Relaxed structures from a DFT study of interstitial H in amorphous InGaZnO4 (cooled at 3 K/ps)

They can include metastable forms and reference structures, such as a clean host or a free molecule. Learned potentials proposed many of the starting structures, and made any amorphous part.

A periodic cell (Ga24HIn24O96Zn24, charge +1), relaxed in r2SCAN:
169
Lattice="12.854 0 0 0 12.854 0 0 0 12.854" pbc="T T T"
In 3.416 3.974 0.014
O 0.254 7.836 0.11
In 6.065 11.814 0.443
O 12.604 2.407 0.467
O 5.062 2.762 0.69
In 11.66 11.604 0.749
O 1.76 12.819 0.739
Ga 11.918 4.08 0.821
O 9.962 12.837 0.774
Zn 1.397 6.152 0.876
O 10.523 9.912 0.911
Ga 1.744 8.856 1.026
O 7.853 10.771 1.012
O 7.326 6.928 1.145
O 10.306 7.132 1.059
Ga 11.679 8.496 1.143
O 0.334 10.128 1.247
In 3.641 0.953 1.26
In 5.443 6.045 1.305
O 7.84 2.652 1.363
Zn 9.674 1.746 1.474
O 2.443 2.718 1.481
Zn 8.579 4.499 1.543
In 7.042 8.903 1.745
O 10.406 3.628 1.787
O 3.388 5.31 1.766
O 2.888 10.151 1.799
O 0.125 5.125 1.858
O 5.527 0.363 2.03
In 0.758 1.597 2.085
O 4.858 7.856 2.235
O 1.772 7.48 2.351
O 12.479 12.618 2.447
O 5.757 10.454 2.501
In 6.016 2.611 2.61
Zn 9.02 10.911 2.583
In 1.397 11.384 2.625
O 6.038 4.758 2.804
Ga 4.249 9.52 2.805
O 2.362 0.344 3.112
Zn 2.896 3.892 3.114
O 11.847 8.231 3.057
O 8.666 8.914 3.105
Zn 3.407 6.789 3.158
In 9.973 7.036 3.203
O 8.665 5.421 3.267
O 10.243 1.263 3.364
In 0.255 6.367 3.6
Zn 6.104 12.112 3.585
O 4.171 2.522 3.682
O 12.812 2.513 3.78
In 11.013 3.593 3.855
O 7.982 12.109 3.894
Ga 11.358 12.742 3.902
Ga 7.018 5.69 4.049
O 10.529 11.022 3.991
O 11.303 5.606 4.203
Ga 3.522 0.975 4.383
O 6.828 2.032 4.405
O 0.533 10.402 4.381
O 1.697 4.608 4.542
O 3.676 9.352 4.542
Ga 11.56 9.463 4.5
O 6.728 7.458 4.608
In 8.661 1.325 4.689
O 4.549 12.347 4.774
O 3.871 6.355 4.96
Zn 8.292 8.529 4.993
Zn 1.836 9.097 5.13
O 10.222 7.98 5.205
Zn 1.068 2.763 5.338
O 1.128 7.34 5.255
Zn 8.908 11.376 5.429
O 12.188 0.187 5.511
O 9.971 2.946 5.526
O 6.797 4.856 5.654
In 4.967 8.007 5.705
O 2.445 1.422 5.797
Ga 2.26 5.93 5.77
Zn 6.349 3.002 5.956
Ga 3.998 11.207 6.098
O 9.278 0.177 6.276
O 11.734 9.881 6.357
In 0.297 11.44 6.376
Zn 11.232 1.553 6.474
O 8.573 9.802 6.5
O 5.309 9.993 6.49
O 2.279 10.586 6.616
Zn 10.562 6.731 6.666
O 0.112 2.652 7.093
O 4.985 2.539 7.166
Ga 6.976 5.807 7.178
Ga 3.53 1.513 7.282
O 11.355 5.144 7.379
O 1.578 5.449 7.413
O 3.576 7.625 7.397
O 6.348 7.59 7.418
O 7.688 2.706 7.542
In 9.568 3.901 7.521
Ga 10.264 9.675 7.463
O 8.752 5.884 7.594
O 3.936 12.522 7.559
Ga 0.085 4.387 7.81
H 3.22 8.451 7.775
In 6.854 9.797 7.78
Zn 8.493 0.876 7.886
O 10.314 2.016 8.046
O 10.249 8.031 8.278
O 6.961 11.928 8.259
O 5.867 5.029 8.436
O 0.538 12.054 8.436
O 10.198 11.161 8.5
O 2.559 2.325 8.57
Zn 1.774 6.954 8.69
In 0.73 1.463 8.938
In 6.098 2.943 8.915
In 2.336 10.929 8.861
Ga 5.292 12.304 8.892
In 4.975 6.85 8.975
O 1.935 8.866 9.146
Zn 8.693 7.097 9.246
Zn 2.719 4.029 9.54
O 0.596 3.979 9.602
O 4.311 10.907 9.635
Zn 8.52 11.492 9.558
O 5.187 1.098 9.692
O 3.206 5.926 9.715
O 7.601 9.615 9.667
O 8.735 0.7 9.84
O 9.776 3.881 9.765
Ga 10.105 2.022 9.895
O 11.849 1.082 9.994
Zn 11.286 7.863 9.959
In 11.62 11.581 9.968
O 0.197 6.853 10.077
O 6.999 6.921 10.233
O 2.068 0.48 10.47
O 4.805 8.277 10.521
O 12.008 9.579 10.498
Ga 3.743 1.22 10.849
O 6.766 3.457 10.797
O 9.883 6.79 10.868
Ga 0.343 5.231 10.954
In 0.96 8.739 11.038
Ga 6.636 8.721 11
O 3.494 3.02 11.054
Ga 9.976 4.939 11.191
Zn 6.684 5.3 11.209
O 2.177 10.642 11.195
O 9.722 11.484 11.202
Ga 3.964 9.839 11.256
Zn 3.481 6.73 11.51
O 10.015 1.918 11.823
O 12.56 12.234 11.835
Ga 9.112 0.258 11.9
Zn 11.951 1.371 11.927
Ga 1.6 12.251 11.895
O 11.684 4.763 11.955
O 1.845 5.316 12.068
O 4.933 5.57 12.213
O 8.064 8.604 12.211
O 5.566 10.069 12.183
O 4.306 0.15 12.286
O 7.304 0.307 12.25
O 2.784 8.402 12.295
In 6.735 2.251 12.413
O 8.582 5.133 12.459
Zn 9.107 10.18 12.457
Ga 8.855 7.017 12.747

A periodic cell (Ga24HIn24O96Zn24, charge +1), relaxed in HSE06:
169
Lattice="12.854 0 0 0 12.854 0 0 0 12.854" pbc="T T T"
In 3.419 3.972 0.028
O 0.241 7.856 0.113
In 6.072 11.822 0.411
O 12.604 2.392 0.481
O 5.068 2.76 0.698
O 1.775 12.806 0.738
Ga 11.92 4.062 0.826
In 11.67 11.615 0.755
O 9.973 12.84 0.757
Zn 1.371 6.159 0.866
O 10.533 9.937 0.922
Ga 1.737 8.857 1.029
O 7.829 10.759 1.018
O 7.288 6.98 1.102
O 10.29 7.165 1.064
Ga 11.672 8.512 1.15
In 3.646 0.948 1.253
In 5.437 6.053 1.314
O 0.337 10.139 1.251
O 7.836 2.652 1.356
Zn 9.668 1.734 1.489
O 2.45 2.698 1.474
Zn 8.593 4.491 1.547
O 10.413 3.615 1.803
O 3.398 5.292 1.776
In 7.038 8.908 1.782
O 2.873 10.133 1.831
O 0.118 5.121 1.853
O 5.522 0.335 2.003
In 0.769 1.589 2.085
O 4.834 7.838 2.244
O 1.759 7.468 2.34
O 5.75 10.417 2.523
O 12.485 12.617 2.451
In 6.022 2.62 2.608
Zn 9.008 10.913 2.594
In 1.395 11.383 2.625
O 6.056 4.766 2.793
Ga 4.239 9.498 2.819
O 2.355 0.337 3.108
Zn 2.911 3.876 3.114
O 11.841 8.238 3.06
O 8.664 8.917 3.115
O 8.649 5.468 3.242
Zn 3.393 6.776 3.163
In 9.98 7.044 3.203
O 10.238 1.24 3.371
In 0.249 6.367 3.585
Zn 6.095 12.09 3.563
O 4.185 2.493 3.659
O 12.814 2.499 3.776
In 11.034 3.588 3.857
O 7.973 12.11 3.899
Ga 11.367 12.737 3.907
O 10.531 11.025 3.998
Ga 7.014 5.701 4.051
O 11.305 5.599 4.165
Ga 3.523 0.959 4.372
O 6.861 2.075 4.393
O 0.531 10.404 4.385
O 1.704 4.593 4.537
O 3.672 9.315 4.549
Ga 11.554 9.467 4.501
O 6.715 7.463 4.614
In 8.666 1.326 4.687
O 4.537 12.327 4.758
O 3.858 6.352 4.975
Zn 8.291 8.522 5.001
Zn 1.83 9.091 5.119
O 1.125 7.326 5.23
O 10.22 7.969 5.204
Zn 1.075 2.76 5.34
Zn 8.91 11.387 5.432
O 12.183 0.171 5.522
O 9.982 2.948 5.516
O 6.802 4.874 5.656
In 4.956 7.996 5.716
O 2.476 1.445 5.787
Ga 2.246 5.917 5.762
Zn 6.358 3.017 5.958
Ga 4.003 11.218 6.11
O 9.262 0.191 6.273
O 11.73 9.882 6.355
In 0.293 11.431 6.376
Zn 11.238 1.567 6.47
O 8.574 9.809 6.502
O 5.296 9.985 6.494
O 2.278 10.604 6.617
Zn 10.553 6.732 6.69
O 0.121 2.645 7.103
O 4.994 2.563 7.176
Ga 6.976 5.809 7.187
Ga 3.543 1.534 7.279
O 11.354 5.127 7.369
O 1.56 5.452 7.402
O 3.584 7.623 7.417
O 6.341 7.585 7.417
In 9.573 3.903 7.531
Ga 10.263 9.675 7.464
O 3.962 12.548 7.531
O 7.692 2.724 7.555
O 8.749 5.875 7.605
Ga 0.084 4.379 7.817
H 3.225 8.44 7.8
In 6.848 9.806 7.764
Zn 8.502 0.897 7.887
O 10.318 2.029 8.045
O 10.254 8.036 8.279
O 6.947 11.92 8.268
O 5.873 5.035 8.448
O 0.552 12.043 8.429
O 10.21 11.151 8.508
O 2.553 2.313 8.572
Zn 1.781 6.939 8.699
In 0.744 1.43 8.931
In 6.105 2.953 8.918
In 2.317 10.899 8.85
Ga 5.28 12.315 8.882
In 4.978 6.851 8.978
O 1.934 8.859 9.149
Zn 8.693 7.089 9.259
O 0.597 4.001 9.607
Zn 2.705 4.021 9.564
O 7.584 9.609 9.639
O 4.281 10.921 9.609
Zn 8.52 11.484 9.551
O 5.172 1.108 9.679
O 3.218 5.925 9.718
O 8.753 0.696 9.834
O 9.785 3.878 9.778
Ga 10.12 2.02 9.89
O 11.864 1.071 9.979
Zn 11.294 7.866 9.959
In 11.61 11.575 9.982
O 0.206 6.86 10.096
O 6.989 6.917 10.236
O 2.059 0.499 10.492
O 4.808 8.284 10.517
O 12.028 9.585 10.486
Ga 3.738 1.23 10.846
O 6.747 3.45 10.809
O 9.894 6.781 10.859
Ga 0.344 5.236 10.964
In 0.964 8.743 11.039
Ga 6.641 8.724 10.987
O 3.487 3.024 11.074
Ga 9.981 4.941 11.2
Zn 6.666 5.298 11.217
Ga 3.965 9.847 11.23
O 2.18 10.644 11.188
O 9.714 11.483 11.2
Zn 3.482 6.73 11.513
O 10.034 1.909 11.806
O 12.559 12.23 11.839
Ga 9.12 0.263 11.886
Zn 11.958 1.367 11.921
Ga 1.6 12.248 11.894
O 11.688 4.757 11.964
O 1.847 5.313 12.074
O 5.562 10.099 12.149
O 4.926 5.57 12.236
O 8.095 8.611 12.156
O 4.318 0.174 12.279
O 7.317 0.321 12.251
O 2.767 8.404 12.29
In 6.725 2.249 12.42
O 8.593 5.152 12.469
Zn 9.108 10.189 12.478
Ga 8.846 7.034 12.746

A periodic cell (Ga24HIn24O96Zn24, net moment 1 μB), relaxed in r2SCAN:
169
Lattice="12.854 0 0 0 12.854 0 0 0 12.854" pbc="T T T"
O 0.273 7.823 0.126
O 12.422 2.238 0.593
O 5.182 2.669 0.559
In 6.197 11.611 0.584
In 11.769 11.616 0.737
Zn 1.352 6.158 0.821
O 1.765 12.742 0.846
Ga 11.984 4.028 0.879
O 9.977 12.74 0.932
Ga 1.79 8.845 1.028
O 10.601 9.938 0.986
In 3.682 0.966 1.089
O 10.369 7.156 1.131
O 7.921 10.55 1.081
In 5.547 6.039 1.248
O 7.42 6.939 1.211
Ga 11.749 8.511 1.238
O 0.368 10.066 1.337
Zn 9.857 1.78 1.411
O 2.458 2.698 1.351
O 7.91 2.62 1.504
Zn 8.624 4.491 1.675
O 3.519 5.25 1.7
O 2.937 10.149 1.79
O 5.444 0.227 1.937
O 10.468 3.661 1.865
O 0.247 5.04 1.891
In 0.818 1.561 2.141
In 7.111 8.78 2.102
O 4.922 7.871 2.174
O 1.823 7.432 2.313
Zn 9.177 10.903 2.54
O 12.501 12.583 2.491
In 6.029 2.617 2.554
O 5.821 10.407 2.615
In 1.439 11.363 2.674
O 6.164 4.758 2.761
Ga 4.269 9.501 2.812
Zn 3.466 6.747 3.044
Zn 2.913 3.905 3.054
O 11.927 8.201 3.147
O 2.291 0.346 3.216
O 8.847 8.912 3.234
In 10.094 6.986 3.285
O 10.3 1.298 3.398
O 8.725 5.423 3.404
O 4.174 2.498 3.558
Zn 6.132 12.13 3.597
In 0.413 6.252 3.69
O 0.035 2.553 3.805
O 8.02 12.127 3.847
In 11.046 3.546 3.93
Ga 11.38 12.742 3.926
Ga 7.031 5.704 4.091
O 10.566 11.02 4.058
O 11.422 5.552 4.244
Ga 3.538 0.993 4.357
O 6.781 2.035 4.414
O 0.558 10.39 4.441
O 6.772 7.536 4.494
O 3.681 9.389 4.547
In 8.639 1.331 4.63
O 1.84 4.65 4.582
Ga 11.608 9.449 4.557
O 4.561 12.354 4.712
O 4.044 6.3 4.762
Zn 8.375 8.485 5.091
Zn 1.864 9.085 5.206
O 1.259 7.302 5.304
O 10.281 7.92 5.301
Zn 1.136 2.841 5.359
Zn 8.934 11.372 5.402
O 12.188 0.202 5.546
O 9.946 2.93 5.582
O 6.737 4.923 5.718
In 4.97 7.971 5.675
O 2.519 1.517 5.795
Ga 2.538 6.016 5.877
Zn 6.35 3.028 5.978
Ga 4.051 11.189 6.035
O 9.262 0.198 6.248
O 11.755 9.879 6.418
O 5.355 9.968 6.431
In 0.296 11.461 6.405
Zn 11.105 1.46 6.512
O 8.614 9.823 6.536
O 2.305 10.645 6.604
Zn 10.57 6.704 6.761
O 0.12 2.643 7.109
O 3.513 7.269 7.148
O 4.906 2.727 7.186
Ga 3.582 1.517 7.277
Ga 6.979 5.799 7.29
O 11.344 5.114 7.449
O 1.651 5.323 7.433
O 6.359 7.601 7.385
O 4.095 12.561 7.422
Ga 10.284 9.68 7.531
O 7.655 2.695 7.564
In 9.578 3.836 7.621
O 8.762 5.822 7.67
Ga 0.094 4.391 7.803
In 6.854 9.834 7.78
Zn 8.436 0.828 7.888
O 10.316 1.952 8.145
O 6.982 11.972 8.193
O 10.257 8.024 8.335
Zn 1.85 7.034 8.52
O 0.516 12.086 8.476
O 5.882 5.079 8.608
O 10.229 11.161 8.576
O 2.592 2.094 8.712
In 4.827 6.95 8.813
In 2.367 10.807 8.781
In 0.544 1.502 8.917
Ga 5.32 12.327 8.862
In 6.064 2.925 8.953
O 1.855 8.853 9.133
Zn 8.767 7.033 9.321
Zn 2.674 4.133 9.39
H 2.712 12.708 9.366
O 4.404 10.827 9.486
O 5.114 1.113 9.646
O 0.604 3.926 9.592
Zn 8.527 11.506 9.618
O 3.16 6.016 9.701
O 7.57 9.713 9.678
O 8.627 0.645 9.836
O 9.806 3.795 9.867
Zn 11.321 7.796 10.006
Ga 9.978 1.931 10.053
O 0.221 6.819 10.07
In 11.64 11.55 10.07
O 11.698 1.072 10.167
O 7.049 6.968 10.186
Ga 3.466 1.464 10.544
O 4.827 8.275 10.476
O 11.988 9.53 10.566
O 3.658 3.253 10.85
O 6.842 3.466 10.782
O 1.546 1.054 10.85
Ga 0.385 5.208 10.943
Zn 6.479 5.306 10.889
O 9.965 6.68 10.898
In 0.966 8.722 11.039
Ga 6.691 8.699 10.98
O 2.266 10.7 11.1
Ga 4.019 9.861 11.173
Ga 10.022 4.853 11.296
O 9.744 11.455 11.298
Zn 3.489 6.761 11.485
Zn 12.609 1.333 11.838
O 12.729 12.115 11.847
Ga 1.885 12.33 11.919
O 3.748 0.209 11.952
O 9.483 1.938 12.002
O 11.776 4.662 11.992
Ga 9.075 0.113 12.125
O 1.882 5.293 12.061
O 8.194 8.507 12.084
O 5.588 10.082 12.136
O 4.965 5.623 12.164
O 7.241 0.196 12.35
O 2.785 8.437 12.263
In 7.112 2.285 12.402
Zn 9.2 10.037 12.499
O 8.727 5.083 12.618
In 3.533 3.97 12.784
Ga 8.916 6.97 12.806

A periodic cell (Ga24HIn24O96Zn24, net moment 1 μB), relaxed in HSE06:
169
Lattice="12.854 0 0 0 12.854 0 0 0 12.854" pbc="T T T"
In 3.512 3.926 0.022
O 0.287 7.829 0.147
O 10.445 0.266 0.4
O 12.621 2.368 0.546
In 6.26 11.708 0.528
O 5.212 2.671 0.583
In 11.872 11.578 0.739
Zn 1.355 6.165 0.847
O 1.69 12.748 0.838
Ga 11.984 4.054 0.882
O 10.642 9.977 0.993
O 10.35 7.19 1.116
Ga 1.831 8.841 1.051
O 8.036 10.77 1.091
In 3.653 0.916 1.182
O 7.426 6.867 1.186
Ga 11.751 8.509 1.227
In 5.558 5.992 1.261
O 0.42 10.069 1.339
Zn 9.795 1.759 1.476
O 7.94 2.604 1.509
O 2.514 2.671 1.473
Zn 8.635 4.498 1.69
O 3.537 5.236 1.742
In 7.16 8.836 1.738
O 2.964 10.153 1.813
O 5.478 0.238 1.94
O 10.488 3.628 1.882
O 0.198 5.097 1.905
In 0.81 1.571 2.148
O 4.959 7.85 2.108
O 1.844 7.438 2.323
O 5.877 10.392 2.472
O 12.526 12.564 2.52
In 6.046 2.591 2.558
Zn 9.101 10.786 2.724
In 1.471 11.36 2.699
O 6.204 4.728 2.768
Ga 4.347 9.48 2.758
Zn 3.503 6.777 3.04
O 2.401 0.343 3.141
Zn 2.989 3.915 3.138
O 11.923 8.21 3.127
O 8.718 8.851 3.145
O 10.239 1.11 3.335
In 10.071 7.01 3.252
O 8.74 5.431 3.42
Zn 6.124 12.071 3.571
O 4.247 2.518 3.667
In 0.408 6.291 3.679
O 12.843 2.512 3.82
In 11.073 3.616 3.922
O 7.992 12.052 3.95
Ga 11.408 12.677 3.959
Ga 7.043 5.675 4.116
O 10.57 10.97 4.105
O 11.418 5.605 4.236
Ga 3.565 0.994 4.379
O 6.833 2.007 4.391
O 0.579 10.403 4.444
O 3.763 9.332 4.487
In 8.662 1.285 4.63
O 1.823 4.661 4.588
Ga 11.643 9.428 4.566
O 6.77 7.444 4.658
O 4.589 12.356 4.747
O 4.041 6.294 4.766
Zn 8.327 8.503 5.037
Zn 1.929 9.108 5.138
O 10.253 7.976 5.241
Zn 1.139 2.865 5.342
O 1.269 7.341 5.256
O 9.96 2.908 5.505
Zn 8.947 11.377 5.504
O 12.196 0.141 5.589
O 6.735 4.866 5.733
In 4.964 7.971 5.689
O 2.496 1.499 5.779
Ga 2.524 6.056 5.849
Zn 6.313 2.984 5.931
Ga 4.074 11.235 6.089
O 9.3 0.216 6.275
O 11.809 9.82 6.428
Zn 11.153 1.496 6.48
O 5.325 9.974 6.502
In 0.324 11.42 6.469
O 8.616 9.788 6.558
O 2.348 10.604 6.58
Zn 10.512 6.755 6.703
O 0.079 2.755 7.063
O 3.51 7.277 7.141
O 4.915 2.655 7.183
Ga 3.505 1.542 7.299
O 11.284 5.157 7.343
Ga 6.928 5.822 7.262
O 1.589 5.418 7.377
In 9.545 3.881 7.513
O 6.323 7.612 7.456
Ga 10.313 9.633 7.506
O 4.017 12.577 7.493
O 7.668 2.676 7.553
O 8.715 5.853 7.615
Ga 0.048 4.518 7.71
In 6.863 9.794 7.796
Zn 8.463 0.847 7.891
O 10.347 2.047 8.098
O 6.993 11.95 8.236
O 10.276 7.999 8.339
Zn 1.817 6.975 8.55
O 10.304 11.121 8.54
O 2.52 2.27 8.649
O 5.864 5.11 8.617
O 0.63 11.832 8.583
In 2.439 10.634 8.742
In 4.767 6.973 8.814
In 6.08 2.945 8.895
Ga 5.313 12.309 8.853
In 0.458 1.926 9.013
O 1.964 8.734 9.233
Zn 8.769 6.992 9.3
O 0.543 4.033 9.541
Zn 2.715 4.101 9.451
O 4.371 10.865 9.545
O 5.122 1.105 9.642
Zn 8.597 11.433 9.552
O 3.172 5.956 9.718
O 7.614 9.661 9.678
H 1.521 12.762 9.653
O 8.782 0.629 9.825
O 9.782 3.949 9.761
Ga 10.007 2.096 9.958
Zn 11.314 7.776 10.03
In 11.721 11.433 10.038
O 0.207 6.813 10.098
O 11.748 1.301 10.213
O 7.138 6.957 10.315
O 1.8 0.531 10.375
O 4.871 8.271 10.489
Ga 3.589 1.347 10.627
O 12.013 9.471 10.631
O 6.706 3.455 10.764
Zn 6.422 5.312 10.88
O 3.349 3.084 11.019
Ga 0.366 5.223 10.985
O 9.923 6.722 10.96
Ga 6.72 8.696 10.997
In 0.996 8.679 11.085
Ga 4.04 9.829 11.224
O 2.286 10.619 11.164
O 9.755 11.449 11.222
Ga 9.995 4.855 11.294
Zn 3.471 6.697 11.522
Ga 9.107 0.255 11.809
O 9.412 2.152 11.831
O 12.739 12.134 11.785
O 11.74 4.685 11.993
Ga 1.858 12.229 11.963
O 3.725 0.173 12.062
Zn 11.929 1.208 12.11
O 1.867 5.288 12.088
O 4.932 5.556 12.193
O 5.627 10.113 12.155
O 7.326 0.285 12.316
O 2.821 8.381 12.308
O 8.1 8.604 12.302
In 7.141 2.367 12.408
Zn 9.242 10.133 12.509
O 8.732 5.061 12.626
Ga 8.914 6.961 12.765

A periodic cell (Ga24HIn24O96Zn24, charge -1), relaxed in r2SCAN:
169
Lattice="12.854 0 0 0 12.854 0 0 0 12.854" pbc="T T T"
O 0.224 7.794 0.139
In 6.236 11.685 0.537
O 12.394 2.224 0.612
O 5.203 2.72 0.561
In 11.744 11.602 0.669
O 10.041 12.831 0.737
Zn 1.322 6.158 0.806
Ga 11.99 4.022 0.88
O 1.866 12.74 0.888
In 3.74 1.037 1.026
Ga 1.766 8.81 1.05
O 10.58 9.936 1.021
O 7.96 10.665 1.1
O 7.421 6.835 1.238
O 10.341 7.147 1.157
Ga 11.728 8.501 1.247
O 2.417 2.692 1.298
In 5.533 5.971 1.285
O 0.353 10.052 1.313
Zn 9.892 1.792 1.362
O 7.91 2.636 1.546
Zn 8.631 4.502 1.693
O 3.506 5.223 1.7
O 2.905 10.101 1.833
O 5.472 0.253 1.914
O 10.468 3.67 1.868
O 0.249 5.024 1.898
In 7.118 8.791 1.875
In 0.801 1.531 2.143
O 4.931 7.835 2.159
O 1.802 7.397 2.335
O 12.445 12.548 2.436
O 5.816 10.381 2.51
In 6.027 2.599 2.58
Zn 9.149 10.812 2.632
In 1.408 11.341 2.664
Ga 4.282 9.468 2.801
O 6.108 4.729 2.851
Zn 2.869 3.874 3.024
Zn 3.461 6.723 3.052
O 11.897 8.194 3.156
O 8.743 8.865 3.201
In 10.053 6.981 3.299
O 2.036 0.314 3.407
O 10.256 1.26 3.37
O 4.099 2.381 3.424
O 8.708 5.393 3.443
Zn 6.111 12.075 3.553
In 0.398 6.246 3.689
O 0.003 2.554 3.799
In 11.022 3.549 3.933
O 7.98 12.091 3.901
Ga 11.357 12.719 3.895
Ga 7.019 5.674 4.149
O 10.537 10.993 4.087
O 11.401 5.557 4.246
Ga 3.463 0.929 4.326
O 0.54 10.364 4.449
O 6.746 2.023 4.459
O 3.689 9.322 4.533
O 4.459 12.249 4.547
In 8.613 1.304 4.621
O 1.822 4.636 4.57
O 6.757 7.471 4.612
Ga 11.607 9.433 4.57
O 4.024 6.282 4.784
Zn 8.32 8.502 5.087
Zn 1.875 9.091 5.208
O 1.236 7.307 5.307
O 10.238 7.928 5.3
Zn 1.118 2.805 5.352
O 12.148 0.184 5.521
Zn 8.893 11.372 5.48
O 9.911 2.916 5.57
In 4.956 7.967 5.689
O 2.567 1.563 5.8
O 6.762 4.903 5.792
Ga 2.507 6.012 5.876
Zn 6.363 3.013 6.037
Ga 4.085 11.211 6.016
O 9.239 0.212 6.271
O 11.758 9.848 6.425
O 5.414 9.994 6.36
In 0.281 11.458 6.397
Zn 11.086 1.44 6.514
O 8.581 9.799 6.57
O 2.334 10.714 6.6
Zn 10.567 6.701 6.749
O 0.108 2.62 7.108
O 4.872 2.849 7.218
O 3.469 7.301 7.15
Ga 3.631 1.543 7.277
Ga 6.961 5.838 7.338
O 4.341 12.654 7.257
O 11.335 5.094 7.397
O 1.623 5.343 7.433
O 6.311 7.625 7.459
Ga 10.274 9.65 7.522
O 7.634 2.683 7.634
In 9.552 3.846 7.597
O 8.752 5.845 7.692
Ga 0.083 4.371 7.793
In 6.79 9.839 7.845
Zn 8.435 0.831 7.944
O 10.29 1.965 8.14
O 7.077 11.979 8.251
O 10.303 8.005 8.352
O 0.366 12.12 8.44
Zn 1.806 7.083 8.528
O 10.245 11.134 8.555
O 2.587 2.118 8.684
O 5.871 5.146 8.682
In 4.749 6.982 8.821
In 2.406 10.923 8.805
Ga 5.363 12.349 8.814
In 0.575 1.445 8.911
In 6.011 2.978 8.995
O 1.888 8.938 9.127
Zn 8.803 7.059 9.334
O 4.622 10.72 9.342
H 2.812 12.59 9.301
Zn 2.662 4.133 9.379
O 5.125 1.121 9.599
O 0.595 3.946 9.582
Zn 8.581 11.447 9.602
O 3.112 6.037 9.719
O 7.656 9.633 9.687
O 9.864 3.868 9.829
O 8.751 0.622 9.915
Ga 10.036 2.007 10.047
In 11.675 11.563 10.032
O 0.242 6.851 10.069
Zn 11.348 7.833 10.05
O 11.716 1.111 10.19
O 7.154 6.971 10.301
Ga 3.437 1.425 10.455
O 4.855 8.254 10.527
O 12.037 9.554 10.594
O 3.695 3.23 10.803
O 6.866 3.499 10.785
O 1.551 1.098 10.895
Ga 0.389 5.224 10.928
Zn 6.463 5.329 10.9
O 9.976 6.729 10.967
Ga 6.735 8.688 11.011
In 1.029 8.763 11.055
Ga 4.152 9.943 11.061
O 2.407 10.679 11.175
Ga 10.037 4.867 11.306
O 9.779 11.427 11.271
Zn 3.488 6.757 11.516
Zn 12.658 1.342 11.849
O 12.807 12.098 11.828
O 3.795 0.227 11.919
Ga 1.949 12.339 11.931
Ga 9.091 0.193 11.95
O 9.458 2.071 11.976
O 11.788 4.673 11.995
O 1.866 5.261 12.064
O 5.667 10.123 12.103
O 4.956 5.612 12.178
O 7.262 0.262 12.299
O 2.732 8.343 12.322
O 8.112 8.553 12.295
In 7.164 2.352 12.421
Zn 9.199 10.098 12.516
O 8.745 5.06 12.622
In 3.516 3.964 12.739
Ga 8.916 6.947 12.805
